Relaxed crystal structures

Cu16Cd7Sn8WTe16S16 (Cm), relaxed in r2SCAN+rVV10:
{"group": "Cm", "cell": {"a": 16.777, "b": 16.641, "c": 14.168, "beta": 126}, "sites": [["Cu", "4b", 0, 0.1226, 0], ["Cu", "4b", 0.0022, 0.3743, 0.5008], ["Cu", "4b", 0.007, 0.3747, 0.0027], ["Cu", "4b", 0.0124, 0.127, 0.5005], ["Cu", "4b", 0.2444, 0.1256, 0.9947], ["Cu", "4b", 0.2459, 0.377, 0.4989], ["Cu", "4b", 0.2478, 0.1257, 0.4962], ["Cu", "4b", 0.2499, 0.3774, 0.0034], ["Cd", "2a", 0.0189, 0, 0.7844], ["Cd", "2a", 0.5046, 0, 0.276], ["Cd", "2a", 0.5243, 0, 0.7949], ["Cd", "4b", 0.2734, 0.2552, 0.2902], ["Cd", "4b", 0.2784, 0.2521, 0.8069], ["Sn", "2a", 0.2701, 0, 0.7842], ["Sn", "2a", 0.2708, 0, 0.2776], ["Sn", "2a", 0.7652, 0, 0.7782], ["Sn", "2a", 0.7831, 0, 0.322], ["Sn", "4b", 0.0119, 0.2461, 0.7742], ["Sn", "4b", 0.018, 0.2501, 0.2786], ["W", "2a", 0.0393, 0, 0.2989], ["Te", "4b", 0.1892, 0.1279, 0.13], ["Te", "4b", 0.1915, 0.3702, 0.6341], ["Te", "4b", 0.1953, 0.3829, 0.1384], ["Te", "4b", 0.2005, 0.1301, 0.6401], ["Te", "4b", 0.4333, 0.1271, 0.1181], ["Te", "4b", 0.4345, 0.3798, 0.6125], ["Te", "4b", 0.4381, 0.1227, 0.6266], ["Te", "4b", 0.4447, 0.3886, 0.1407], ["S", "2a", 0.2079, 0, 0.4061], ["S", "2a", 0.2088, 0, 0.9078], ["S", "2a", 0.4514, 0, 0.4127], ["S", "2a", 0.4533, 0, 0.9134], ["S", "2a", 0.6866, 0, 0.4098], ["S", "2a", 0.7142, 0, 0.9113], ["S", "2a", 0.949, 0, 0.9062], ["S", "2a", 0.9923, 0, 0.4145], ["S", "4b", 0.1959, 0.2524, 0.9121], ["S", "4b", 0.2008, 0.2509, 0.4098], ["S", "4b", 0.4642, 0.2495, 0.4089], ["S", "4b", 0.4659, 0.2521, 0.9141]]}

Cu15Cd8TiSn8Te16S16 (P1), relaxed in r2SCAN+rVV10:
{"group": "P1", "cell": {"a": 11.737, "b": 11.889, "c": 14.311, "alpha": 115.39, "beta": 114.12, "gamma": 89.63}, "sites": [["Ti", "1a", 0.982, 0.283, 0.0252], ["Cu", "1a", 0.2459, 0.0084, -0.0007], ["Cu", "1a", 0.0042, 0.244, 0.5112], ["Cu", "1a", 0.258, 0.0017, 0.5058], ["Cu", "1a", 0.0047, 0.7577, 0.001], ["Cu", "1a", 0.2502, 0.4967, 0.0002], ["Cu", "1a", -0.0044, 0.7362, 0.4891], ["Cu", "1a", 0.246, 0.4948, 0.502], ["Cu", "1a", 0.5068, 0.2536, 0.0047], ["Cu", "1a", 0.7416, -0.0083, 0.0014], ["Cu", "1a", 0.5037, 0.2484, 0.5018], ["Cu", "1a", 0.7469, -0.0075, 0.4985], ["Cu", "1a", 0.4922, 0.7555, -0.0033], ["Cu", "1a", 0.7345, 0.5229, -0.0164], ["Cu", "1a", 0.499, 0.7448, 0.498], ["Cu", "1a", 0.7623, 0.4954, 0.4895], ["Cd", "1a", 0.1102, 0.1053, 0.22], ["Cd", "1a", 0.1041, 0.0954, 0.704], ["Cd", "1a", 0.1291, 0.6325, 0.2184], ["Cd", "1a", 0.1008, 0.6038, 0.705], ["Cd", "1a", 0.6065, 0.1061, 0.2147], ["Cd", "1a", 0.598, 0.1087, 0.7076], ["Cd", "1a", 0.6205, 0.5961, 0.2098], ["Cd", "1a", 0.5978, 0.6008, 0.686], ["Sn", "1a", 0.3654, 0.3657, 0.2232], ["Sn", "1a", 0.3632, 0.3644, 0.7232], ["Sn", "1a", 0.3705, 0.8605, 0.2175], ["Sn", "1a", 0.3579, 0.8588, 0.7198], ["Sn", "1a", 0.8778, 0.3182, 0.1894], ["Sn", "1a", 0.8572, 0.3603, 0.7208], ["Sn", "1a", 0.8594, 0.8623, 0.2198], ["Sn", "1a", 0.86, 0.864, 0.7149], ["Te", "1a", 0.3162, 0.0566, 0.3725], ["Te", "1a", 0.0615, 0.3031, 0.3826], ["Te", "1a", 0.3122, 0.0668, 0.8728], ["Te", "1a", 0.0601, 0.3037, 0.8697], ["Te", "1a", 0.3038, 0.5603, 0.3732], ["Te", "1a", 0.0626, 0.8174, 0.3751], ["Te", "1a", 0.3039, 0.5634, 0.8714], ["Te", "1a", 0.0607, 0.8157, 0.8686], ["Te", "1a", 0.8081, 0.0613, 0.3754], ["Te", "1a", 0.5636, 0.3152, 0.3763], ["Te", "1a", 0.8018, 0.063, 0.8753], ["Te", "1a", 0.5667, 0.3187, 0.8774], ["Te", "1a", 0.8226, 0.5314, 0.3478], ["Te", "1a", 0.5616, 0.7988, 0.3662], ["Te", "1a", 0.8052, 0.5755, 0.8584], ["Te", "1a", 0.5574, 0.7981, 0.861], ["S", "1a", 0.1728, 0.1849, 0.0973], ["S", "1a", 0.4144, 0.4152, 0.0905], ["S", "1a", 0.1843, 0.1761, 0.5971], ["S", "1a", 0.4138, 0.4105, 0.589], ["S", "1a", 0.1818, 0.6835, 0.0847], ["S", "1a", 0.4107, 0.9227, 0.088], ["S", "1a", 0.1743, 0.6743, 0.5877], ["S", "1a", 0.417, 0.9121, 0.5918], ["S", "1a", 0.666, 0.1647, 0.09], ["S", "1a", 0.922, 0.4721, 0.0731], ["S", "1a", 0.6762, 0.1722, 0.59], ["S", "1a", 0.9147, 0.4098, 0.5916], ["S", "1a", 0.6672, 0.6874, 0.0901], ["S", "1a", 0.9141, 0.9162, 0.091], ["S", "1a", 0.6826, 0.6747, 0.5778], ["S", "1a", 0.9143, 0.9068, 0.5819]]}

Cu16Cd8Sn7ReTe16S16 (Fmm2), relaxed in r2SCAN+rVV10:
{"group": "Fmm2", "cell": {"a": 16.575, "b": 16.622, "c": 23.061}, "sites": [["Cu", "16e", 0.121, 0.1242, 0], ["Cu", "16e", 0.124, 0.1228, 0.2467], ["Cu", "16e", 0.1253, 0.1259, 0.7489], ["Cu", "16e", 0.1257, 0.1249, 0.4992], ["Cd", "4a", 0, 0, 0.396], ["Cd", "4a", 0, 0, 0.8961], ["Cd", "8b", 0.25, 0.25, 0.3967], ["Cd", "8c", 0, 0.2444, 0.1423], ["Cd", "8d", 0.2484, 0, 0.6456], ["Sn", "4a", 0, 0, 0.6395], ["Sn", "8b", 0.25, 0.25, 0.1396], ["Sn", "8c", 0, 0.25, 0.3896], ["Sn", "8d", 0.25, 0, 0.389], ["Re", "4a", 0, 0, 0.1491], ["Te", "8c", 0, 0.1102, 0.071], ["Te", "8c", 0, 0.1234, 0.3139], ["Te", "8c", 0, 0.1235, 0.8141], ["Te", "8c", 0, 0.1273, 0.5641], ["Te", "16e", 0.248, 0.1236, 0.0638], ["Te", "16e", 0.2485, 0.127, 0.3134], ["S", "8d", 0.1156, 0, 0.2011], ["S", "8d", 0.1185, 0, 0.7054], ["S", "8d", 0.1313, 0, 0.4549], ["S", "8d", 0.1312, 0, 0.9549], ["S", "16e", 0.1178, 0.2487, 0.9561], ["S", "16e", 0.1304, 0.2496, 0.204]]}

Cu16Cd7CrSn8Te16S16 (Fmm2), relaxed in r2SCAN+rVV10:
{"group": "Fmm2", "cell": {"a": 16.629, "b": 16.645, "c": 23.03}, "sites": [["Cu", "16e", 0.1204, 0.1244, 0], ["Cu", "16e", 0.1243, 0.1223, 0.2453], ["Cu", "16e", 0.1251, 0.1257, 0.4968], ["Cu", "16e", 0.1255, 0.1254, 0.7475], ["Cd", "4a", 0, 0, 0.6438], ["Cd", "8b", 0.25, 0.25, 0.1445], ["Cd", "8c", 0, 0.2499, 0.894], ["Cd", "8d", 0.249, 0, 0.8946], ["Cr", "4a", 0, 0, 0.1593], ["Sn", "4a", 0, 0, 0.3877], ["Sn", "4a", 0, 0, 0.888], ["Sn", "8b", 0.25, 0.25, 0.3884], ["Sn", "8c", 0, 0.2483, 0.1372], ["Sn", "8d", 0.2466, 0, 0.6359], ["Te", "8c", 0, 0.1134, 0.0703], ["Te", "8c", 0, 0.1245, 0.5621], ["Te", "8c", 0, 0.1262, 0.3119], ["Te", "8c", 0, 0.1264, 0.8122], ["Te", "16e", 0.2488, 0.1234, 0.3122], ["Te", "16e", 0.2496, 0.1273, 0.0616], ["S", "8d", 0.118, 0, 0.9539], ["S", "8d", 0.1187, 0, 0.4532], ["S", "8d", 0.1306, 0, 0.7035], ["S", "8d", 0.1319, 0, 0.199], ["S", "16e", 0.1185, 0.2498, 0.2031], ["S", "16e", 0.1303, 0.2483, 0.954]]}

Cu16Cd7FeSn8Te16S16 (Fmm2), relaxed in r2SCAN+rVV10:
{"group": "Fmm2", "cell": {"a": 16.544, "b": 16.639, "c": 23.104}, "sites": [["Cu", "16e", 0.1219, 0.1243, 0], ["Cu", "16e", 0.123, 0.1227, 0.2468], ["Cu", "16e", 0.1252, 0.1256, 0.4983], ["Cu", "16e", 0.1257, 0.1249, 0.748], ["Cd", "4a", 0, 0, 0.6454], ["Cd", "8b", 0.25, 0.25, 0.1457], ["Cd", "8c", 0, 0.2491, 0.8956], ["Cd", "8d", 0.2497, 0, 0.8952], ["Fe", "4a", 0, 0, 0.1479], ["Sn", "4a", 0, 0, 0.3894], ["Sn", "4a", 0, 0, 0.8884], ["Sn", "8b", 0.25, 0.25, 0.3888], ["Sn", "8c", 0, 0.2476, 0.1384], ["Sn", "8d", 0.247, 0, 0.1386], ["Te", "8c", 0, 0.1136, 0.0697], ["Te", "8c", 0, 0.1246, 0.5639], ["Te", "8c", 0, 0.1264, 0.8131], ["Te", "8c", 0, 0.1268, 0.3147], ["Te", "16e", 0.2485, 0.1231, 0.3129], ["Te", "16e", 0.2492, 0.1268, 0.0635], ["S", "8d", 0.1182, 0, 0.9545], ["S", "8d", 0.119, 0, 0.4548], ["S", "8d", 0.1217, 0, 0.2001], ["S", "8d", 0.1333, 0, 0.704], ["S", "16e", 0.1183, 0.2496, 0.2045], ["S", "16e", 0.131, 0.2488, 0.9551]]}

Cu16Cd7CoSn8Te16S16 (Fmm2), relaxed in r2SCAN+rVV10:
{"group": "Fmm2", "cell": {"a": 16.515, "b": 16.616, "c": 23.127}, "sites": [["Cu", "16e", 0.1218, 0.1241, 0], ["Cu", "16e", 0.1228, 0.1214, 0.2463], ["Cu", "16e", 0.1251, 0.1257, 0.4982], ["Cu", "16e", 0.1258, 0.1249, 0.7475], ["Cd", "4a", 0, 0, 0.6453], ["Cd", "8b", 0.25, 0.25, 0.1454], ["Cd", "8c", 0, 0.2491, 0.8954], ["Cd", "8d", 0.2499, 0, 0.8948], ["Co", "4a", 0, 0, 0.1454], ["Sn", "4a", 0, 0, 0.3893], ["Sn", "4a", 0, 0, 0.8881], ["Sn", "8b", 0.25, 0.25, 0.3884], ["Sn", "8c", 0, 0.2469, 0.1385], ["Sn", "8d", 0.245, 0, 0.1388], ["Te", "8c", 0, 0.1132, 0.0693], ["Te", "8c", 0, 0.1251, 0.564], ["Te", "8c", 0, 0.1265, 0.8127], ["Te", "8c", 0, 0.1268, 0.3147], ["Te", "16e", 0.2483, 0.123, 0.3125], ["Te", "16e", 0.2492, 0.1267, 0.0635], ["S", "8d", 0.1182, 0, 0.1988], ["S", "8d", 0.1184, 0, 0.9541], ["S", "8d", 0.119, 0, 0.4548], ["S", "8d", 0.1341, 0, 0.7035], ["S", "16e", 0.1183, 0.2492, 0.2044], ["S", "16e", 0.131, 0.2487, 0.9549]]}

Cu16Cd7NiSn8Te16S16 (Fmm2), relaxed in r2SCAN+rVV10:
{"group": "Fmm2", "cell": {"a": 16.567, "b": 16.588, "c": 23.073}, "sites": [["Cu", "16e", 0.1207, 0.1241, 0], ["Cu", "16e", 0.1227, 0.1209, 0.2443], ["Cu", "16e", 0.1252, 0.1259, 0.4967], ["Cu", "16e", 0.1258, 0.1251, 0.7468], ["Cd", "4a", 0, 0, 0.6432], ["Cd", "8b", 0.25, 0.25, 0.1441], ["Cd", "8c", 0, 0.2495, 0.8941], ["Cd", "8d", 0.2496, 0, 0.8939], ["Ni", "4a", 0, 0, 0.1487], ["Sn", "4a", 0, 0, 0.3878], ["Sn", "4a", 0, 0, 0.8872], ["Sn", "8b", 0.25, 0.25, 0.3873], ["Sn", "8c", 0, 0.2463, 0.1374], ["Sn", "8d", 0.2478, 0, 0.1371], ["Te", "8c", 0, 0.1109, 0.0694], ["Te", "8c", 0, 0.1261, 0.5621], ["Te", "8c", 0, 0.1266, 0.3126], ["Te", "8c", 0, 0.1266, 0.8116], ["Te", "16e", 0.248, 0.1228, 0.311], ["Te", "16e", 0.2495, 0.1268, 0.0619], ["S", "8d", 0.1184, 0, 0.953], ["S", "8d", 0.1189, 0, 0.4533], ["S", "8d", 0.121, 0, 0.1958], ["S", "8d", 0.1324, 0, 0.7024], ["S", "16e", 0.1185, 0.2492, 0.203], ["S", "16e", 0.1307, 0.248, 0.9537]]}

Cu16Cd8Sn7RuTe16S16 (Fmm2), relaxed in r2SCAN+rVV10:
{"group": "Fmm2", "cell": {"a": 16.579, "b": 16.585, "c": 23.038}, "sites": [["Cu", "16e", 0.1208, 0.1242, 0], ["Cu", "16e", 0.1252, 0.1202, 0.2448], ["Cu", "16e", 0.125, 0.125, 0.4979], ["Cu", "16e", 0.1253, 0.1262, 0.7478], ["Cd", "4a", 0, 0, 0.3937], ["Cd", "4a", 0, 0, 0.8953], ["Cd", "8b", 0.25, 0.25, 0.3961], ["Cd", "8c", 0, 0.2424, 0.1419], ["Cd", "8d", 0.249, 0, 0.645], ["Sn", "4a", 0, 0, 0.6385], ["Sn", "8b", 0.25, 0.25, 0.1383], ["Sn", "8c", 0, 0.2496, 0.3882], ["Sn", "8d", 0.2499, 0, 0.388], ["Ru", "4a", 0, 0, 0.1469], ["Te", "8c", 0, 0.1089, 0.0694], ["Te", "8c", 0, 0.1234, 0.8129], ["Te", "8c", 0, 0.1236, 0.3116], ["Te", "8c", 0, 0.1282, 0.5635], ["Te", "16e", 0.2485, 0.1272, 0.3124], ["Te", "16e", 0.2488, 0.1233, 0.0626], ["S", "8d", 0.1156, 0, 0.1984], ["S", "8d", 0.1187, 0, 0.7043], ["S", "8d", 0.1308, 0, 0.4536], ["S", "8d", 0.1316, 0, 0.9539], ["S", "16e", 0.1175, 0.2484, 0.955], ["S", "16e", 0.1308, 0.2489, 0.203]]}
